Relaxed structures: Fd-3m YRh2(100) on F-43m ZnS(100)

1 cell of YRh2(100) on 2 of ZnS(100), with [01-1] along [001]; the film is strained by +1.5% and +1.5% in the plane and −1.8% along its normal. The learned potential PET-MAD placed the film on the substrate, for up to three pairs of terminations. DFT then relaxed up to 6 Å on each side of the interface, with the rest of the substrate held and the rest of the film rigid, and the same atoms of each slab alone.

The interface (14 Rh, 14 S, 7 Y and 14 Zn atoms), relaxed in r2SCAN+rVV10:
49
Lattice="3.7975 3.7975 0 -3.7975 3.7975 0 0 0 44.8" pbc="T T F"
S -0.004 1.899 6.974
Zn -0.004 0.452 8.583
Zn -0.002 3.349 8.581
S -1.901 3.801 9.845
S 1.893 3.801 9.846
Zn -1.876 5.699 11.199
Zn 1.87 5.699 11.2
S -0.003 1.899 12.527
S -0.003 5.697 12.555
Zn 0 0 13.882
Zn 0 3.797 13.882
S -1.899 3.798 15.224
S 1.899 3.797 15.224
Zn -1.899 1.899 16.567
Zn 1.899 1.899 16.567
S 0 1.899 17.91
S 0 5.696 17.91
Zn 0 0 19.252
Zn 0 3.797 19.252
S -1.893 3.833 20.565
S 1.89 3.766 20.623
Zn 1.819 5.753 21.863
Zn -1.854 5.648 22.013
S -0.092 1.739 23.187
S 0.072 5.674 23.346
Zn 3.062 3.737 24.596
Zn 0.347 2.75 25.149
S -1.617 4.299 25.689
Y 1.052 5.577 26.005
Rh 2.137 2.774 26.832
Rh 0.209 0.848 27.019
Y -0.685 3.525 28.039
Rh 2.055 4.573 28.762
Rh 0.121 6.436 28.805
Y 1.171 1.648 29.771
Rh -1.72 2.623 30.665
Rh 0.206 4.56 30.676
Y 3.021 3.6 31.574
Rh 0.173 2.65 32.492
Rh -1.725 4.549 32.492
Y 1.124 5.499 33.446
Rh 2.053 2.628 34.347
Rh 0.199 0.778 34.354
Y -0.773 3.601 35.267
Rh 2.093 4.529 36.15
Rh 0.157 6.467 36.149
Y 1.127 1.708 37.214
Rh -1.683 2.691 37.818
Rh 0.136 4.512 37.827

The strained slab of Fd-3m YRh2(100) alone (14 Rh and 7 Y atoms), relaxed in r2SCAN+rVV10:
21
Lattice="3.7975 3.7975 0 -3.7975 3.7975 0 0 0 25.6" pbc="T T F"
Y 1.348 5.244 6.954
Rh 0.202 0.811 7.796
Rh 1.989 2.595 7.795
Y -0.794 3.588 8.816
Rh 0.208 6.385 9.485
Rh 2.101 4.491 9.618
Y 1.101 1.694 10.542
Rh -1.747 2.645 11.429
Rh 0.148 4.542 11.427
Y 3.006 3.586 12.35
Rh 0.158 2.637 13.268
Rh -1.741 4.536 13.268
Y 1.108 5.486 14.222
Rh 0.183 0.765 15.13
Rh 2.038 2.615 15.122
Y -0.789 3.588 16.043
Rh 2.077 4.515 16.925
Rh 0.141 6.454 16.925
Y 1.111 1.695 17.99
Rh -1.698 2.677 18.594
Rh 0.121 4.499 18.602

The interface (14 Rh, 14 S, 7 Y and 14 Zn atoms), relaxed in r2SCAN+rVV10:
49
Lattice="3.7975 3.7975 0 -3.7975 3.7975 0 0 0 44.8" pbc="T T F"
Zn 1.893 1.901 7.272
S -0.215 1.901 7.472
S 0.205 5.699 7.468
Zn -0.002 0.001 8.859
Zn -0.002 3.801 8.858
S -1.901 3.815 10.211
S 1.896 3.783 10.209
Zn -1.898 1.899 11.549
Zn 1.899 1.901 11.57
S 0 1.899 12.892
S 0 5.696 12.892
Zn 0 0 14.235
Zn 0 3.797 14.235
S -1.899 3.798 15.578
S 1.899 3.797 15.578
Zn -1.899 1.899 16.92
Zn 1.899 1.899 16.92
S 0 1.899 18.263
S 0 5.696 18.263
Zn -3.789 3.791 19.602
Zn -0.01 3.803 19.597
S -1.897 3.794 20.949
S 1.894 3.779 20.922
Zn -1.805 1.868 22.24
Zn 1.83 1.906 22.287
S 0.023 5.743 23.559
S -0.016 1.863 23.692
Zn 0.201 3.961 25.053
Rh 2.131 2.2 25.327
Y -3.156 3.671 25.673
Rh -0.017 2.451 27.07
Rh 1.876 4.3 27.061
Y -0.916 5.225 27.814
Rh -0.029 0.526 28.815
Rh -1.975 2.442 28.796
Y 0.925 3.346 29.685
Rh -0.063 6.216 30.629
Rh -1.95 4.321 30.651
Y -0.998 1.48 31.552
Rh 1.85 2.429 32.469
Rh -0.049 4.328 32.469
Y -2.943 3.333 33.403
Rh -0.039 2.436 34.342
Rh 1.849 4.323 34.352
Y -1.077 5.196 35.167
Rh -0.046 0.483 36.113
Rh -1.991 2.422 36.117
Y 0.874 3.352 37.052
Rh -0.324 5.946 37.596

The strained slab of Fd-3m YRh2(100) alone (14 Rh and 7 Y atoms), relaxed in r2SCAN+rVV10:
21
Lattice="3.7975 3.7975 0 -3.7975 3.7975 0 0 0 25.6" pbc="T T F"
Rh 2.114 2.152 6.753
Y -2.887 3.348 7.27
Rh -0.012 2.422 8.255
Rh 1.837 4.272 8.261
Y -0.933 5.19 9.142
Rh -0.067 0.534 10.037
Rh -1.986 2.452 10.002
Y 0.927 3.339 10.937
Rh -1.961 4.319 11.893
Rh -0.062 6.22 11.877
Y -1.005 1.479 12.794
Rh 1.843 2.428 13.712
Rh -0.055 4.327 13.712
Y -2.949 3.332 14.645
Rh -0.046 2.434 15.584
Rh 1.842 4.322 15.595
Y -1.084 5.195 16.409
Rh -0.052 0.481 17.355
Rh -1.997 2.42 17.36
Y 0.868 3.35 18.294
Rh -0.331 5.945 18.838

The interface (14 Rh, 14 S, 7 Y and 14 Zn atoms), relaxed in r2SCAN+rVV10:
49
Lattice="3.7975 3.7975 0 -3.7975 3.7975 0 0 0 44.8" pbc="T T F"
Zn 1.893 1.901 7.208
S -0.215 1.901 7.409
S 0.205 5.699 7.404
Zn -0.002 0.001 8.795
Zn -0.002 3.801 8.795
S -1.901 3.815 10.147
S 1.896 3.783 10.145
Zn -1.898 1.899 11.486
Zn 1.899 1.901 11.507
S 0 1.899 12.829
S 0 5.696 12.829
Zn 0 0 14.172
Zn 0 3.797 14.172
S -1.899 3.798 15.514
S 1.899 3.797 15.514
Zn -1.899 1.899 16.857
Zn 1.899 1.899 16.857
S 0 1.899 18.2
S 0 5.696 18.2
Zn -3.795 3.799 19.539
Zn 0.005 3.797 19.53
S -1.888 3.802 20.868
S 1.896 3.807 20.872
Zn -1.897 1.909 22.209
Zn -1.878 5.702 22.199
S 0.016 1.848 23.546
S 0.006 5.742 23.55
Zn -0.075 3.765 24.853
Y 3.711 3.794 25.587
Rh -1.425 3.319 26.928
Rh 0.538 5.008 26.927
Y 1.433 2.285 27.798
Rh 0.455 7.013 28.639
Rh 2.42 5.138 28.652
Y -0.459 4.197 29.607
Rh 0.506 1.331 30.5
Rh 2.39 3.252 30.507
Y 1.449 6.087 31.422
Rh 0.5 3.239 32.34
Rh -1.399 5.138 32.34
Y 3.349 4.189 33.294
Rh -1.373 3.265 34.202
Rh 0.481 5.115 34.195
Y 1.452 2.291 35.116
Rh 2.382 5.157 35.997
Rh 0.521 7.016 35.998
Y -0.445 4.195 37.062
Rh 0.543 1.38 37.666
Rh 2.362 3.202 37.675
